Relaxed structures: Pmmn Cu3Sn(100) on R-3m PtCoO2(0001)

1 cell of Cu3Sn(100) on 4 of PtCoO2(0001), with [001] along [10-10]; the film is strained by +3.1% and +2.5% in the plane and −2.3% along its normal. The learned potential PET-MAD placed the film on the substrate, for up to three pairs of terminations. DFT then relaxed up to 6 Å on each side of the interface, with the rest of the substrate held and the rest of the film rigid, and the same atoms of each slab alone.

The strained slab of Pmmn Cu3Sn(100) alone (18 Cu and 6 Sn atoms), relaxed in r2SCAN+rVV10:
24
Lattice="0 4.8763 0 -5.6307 0 0 0 0 24" pbc="T T F"
Sn -1.41 0.902 6.565
Cu -4.225 0.513 6.921
Cu -2.691 3.351 6.878
Cu -0.131 3.352 6.878
Sn -4.226 2.418 8.844
Cu -1.41 2.536 8.913
Cu -2.735 4.874 8.887
Cu -0.085 4.874 8.887
Cu -4.225 0.58 10.925
Cu -2.754 3.342 10.948
Cu -0.067 3.343 10.949
Sn -1.41 0.886 11.033
Sn -4.225 2.393 12.987
Cu -2.857 4.813 13.05
Cu -1.41 2.648 13.073
Cu -5.595 4.815 13.05
Cu -4.227 0.737 15.086
Cu -5.558 3.269 15.108
Cu -2.893 3.267 15.109
Sn -1.412 0.822 15.156
Cu -1.407 2.738 17.079
Cu -5.499 4.799 17.12
Cu -2.955 4.793 17.12
Sn -4.229 2.376 17.429
